Relaxed structures from a DFT study of hexafluoroacetylacetone (enol) adsorbed on fluorinated wurtzite ZnO(10-10), with 11.9 F per nm²

They can include metastable forms and reference structures, such as a clean host or a free molecule. Learned potentials proposed many of the starting structures, and made any amorphous part.

The free adsorbate (C5F6H2O2), relaxed in r2SCAN+rVV10:
15
C5F6H2O2
O -0.345 -1.908 -0.664
C -0.889 -0.836 -0.375
C -0.186 0.322 0.067
C 1.172 0.216 0.178
O 1.849 -0.863 -0.098
C 2.054 1.364 0.637
F 1.329 2.449 0.927
F 2.93 1.688 -0.321
F 2.743 1.014 1.729
C -2.424 -0.789 -0.48
F -2.901 0.458 -0.349
F -2.828 -1.269 -1.656
F -2.963 -1.541 0.49
H -0.693 1.24 0.308
H 1.151 -1.543 -0.392
